Relaxed surfaces of YbPtGa (Pnma)

Miller indices refer to the conventional cell with roughly a = 7.1 Å, b = 4.3 Å, c = 7.7 Å. A slab's termination, or an adsorbate's site, needn't be the most stable one. Unless it was free, the lattice is the bulk crystal's, which may come from another functional.

A (210) slab with C added as an adsorbate (1 C, 12 Ga, 12 Pt and 12 Yb atoms), relaxed in RPBE with the first 20 atoms held:
37
Lattice="7.8132 0 0 0 11.3465 0 0 0 22.5195" pbc="T T F"
Pt 2.953 2.656 6.674
Yb 1.526 5.304 6.663
Pt 0.953 8.329 6.674
Yb 2.38 10.977 6.663
Ga 0.482 2.143 7.033
Ga 3.424 7.816 7.033
Ga 4.577 4.504 7.409
Ga 7.143 10.178 7.409
Yb 5.387 1.461 7.899
Yb 6.333 7.135 7.899
Pt 7.011 4.095 8.082
Pt 4.708 9.769 8.082
Pt 0.77 0.369 9.099
Pt 3.137 6.042 9.099
Yb 2.391 3.009 9.438
Yb 1.515 8.682 9.438
Ga 0.6 5.526 9.776
Ga 3.307 11.199 9.776
Ga 7.213 2.358 10.244
Ga 4.507 8.032 10.244
Yb 5.44 4.921 10.636
Yb 6.31 10.525 10.61
Pt 4.67 1.846 10.941
Pt 7.043 7.497 10.879
Pt 0.767 3.768 11.931
Pt 3.236 9.505 11.923
Yb 1.509 0.762 12.104
Yb 2.313 6.488 12.209
Ga 3.196 3.413 12.572
C 0.077 7.445 12.867
Ga 4.435 0.08 13.036
Ga 0.898 9.236 12.982
Ga 7.324 5.572 13.267
Yb 6.267 2.61 13.381
Pt 4.789 5.201 13.392
Yb 5.582 8.232 13.443
Pt 6.885 11 13.394

A (210) slab (12 Ga, 12 Pt and 12 Yb atoms), relaxed in RPBE with the first 20 atoms held:
36
Lattice="7.8132 0 0 0 11.3465 0 0 0 22.5195" pbc="T T F"
Pt 2.953 2.656 6.674
Yb 1.526 5.304 6.663
Pt 0.953 8.329 6.674
Yb 2.38 10.977 6.663
Ga 0.482 2.143 7.033
Ga 3.424 7.816 7.033
Ga 4.577 4.504 7.409
Ga 7.143 10.178 7.409
Yb 5.387 1.461 7.899
Yb 6.333 7.135 7.899
Pt 7.011 4.095 8.082
Pt 4.708 9.769 8.082
Pt 0.77 0.369 9.099
Pt 3.137 6.042 9.099
Yb 2.391 3.009 9.438
Yb 1.515 8.682 9.438
Ga 0.6 5.526 9.776
Ga 3.307 11.199 9.776
Ga 7.213 2.358 10.244
Ga 4.507 8.032 10.244
Yb 5.424 4.876 10.583
Yb 6.298 10.546 10.581
Pt 4.673 1.841 10.922
Pt 7.047 7.514 10.924
Pt 0.798 3.787 11.94
Pt 3.107 9.458 11.939
Yb 1.482 0.747 12.119
Yb 2.422 6.42 12.121
Ga 3.236 3.38 12.603
Ga 0.671 9.052 12.61
Ga 4.392 0.059 12.988
Ga 7.327 5.732 12.999
Pt 4.855 5.225 13.349
Pt 6.864 10.899 13.346
Yb 6.286 2.577 13.358
Yb 5.434 8.251 13.359

A (210) slab with O added as an adsorbate (12 Ga, 1 O, 12 Pt and 12 Yb atoms), relaxed in RPBE with the first 20 atoms held:
37
Lattice="7.8132 0 0 0 11.3465 0 0 0 22.5195" pbc="T T F"
Pt 2.953 2.656 6.674
Yb 1.526 5.304 6.663
Pt 0.953 8.329 6.674
Yb 2.38 10.977 6.663
Ga 0.482 2.143 7.033
Ga 3.424 7.816 7.033
Ga 4.577 4.504 7.409
Ga 7.143 10.178 7.409
Yb 5.387 1.461 7.899
Yb 6.333 7.135 7.899
Pt 7.011 4.095 8.082
Pt 4.708 9.769 8.082
Pt 0.77 0.369 9.099
Pt 3.137 6.042 9.099
Yb 2.391 3.009 9.438
Yb 1.515 8.682 9.438
Ga 0.6 5.526 9.776
Ga 3.307 11.199 9.776
Ga 7.213 2.358 10.244
Ga 4.507 8.032 10.244
Yb 5.419 4.882 10.606
Yb 6.306 10.536 10.584
Pt 7.001 7.506 10.782
Pt 4.681 1.84 10.937
Pt 0.807 3.778 11.923
Pt 3.139 9.466 11.913
Yb 1.48 0.712 12.113
Yb 2.381 6.444 12.32
Ga 3.224 3.383 12.615
Ga 0.697 8.994 12.659
Ga 4.403 0.06 13.003
Ga 7.345 5.703 13.024
Pt 6.865 10.879 13.341
Yb 6.301 2.587 13.369
Pt 4.88 5.212 13.355
Yb 5.475 8.239 13.353
O 0.644 7.223 13.592

A (210) slab with O added as an adsorbate (12 Ga, 1 O, 12 Pt and 12 Yb atoms), relaxed in RPBE with the first 20 atoms held:
37
Lattice="7.8132 0 0 0 11.3465 0 0 0 22.5195" pbc="T T F"
Pt 2.953 2.656 6.674
Yb 1.526 5.304 6.663
Pt 0.953 8.329 6.674
Yb 2.38 10.977 6.663
Ga 0.482 2.143 7.033
Ga 3.424 7.816 7.033
Ga 4.577 4.504 7.409
Ga 7.143 10.178 7.409
Yb 5.387 1.461 7.899
Yb 6.333 7.135 7.899
Pt 7.011 4.095 8.082
Pt 4.708 9.769 8.082
Pt 0.77 0.369 9.099
Pt 3.137 6.042 9.099
Yb 2.391 3.009 9.438
Yb 1.515 8.682 9.438
Ga 0.6 5.526 9.776
Ga 3.307 11.199 9.776
Ga 7.213 2.358 10.244
Ga 4.507 8.032 10.244
Yb 5.432 4.885 10.634
Yb 6.302 10.526 10.577
Pt 4.683 1.846 10.901
Pt 7.072 7.51 10.97
Pt 3.102 9.494 11.914
Pt 0.697 3.844 11.959
Yb 1.483 0.822 12.101
Yb 2.412 6.436 12.083
Ga 3.182 3.435 12.548
Ga 0.678 9.124 12.573
Ga 4.387 0.089 12.964
Ga 7.345 5.809 13.106
Pt 6.881 10.976 13.328
Yb 6.207 2.599 13.356
Pt 4.692 5.172 13.421
Yb 5.453 8.361 13.468
O 6.152 6.528 14.402
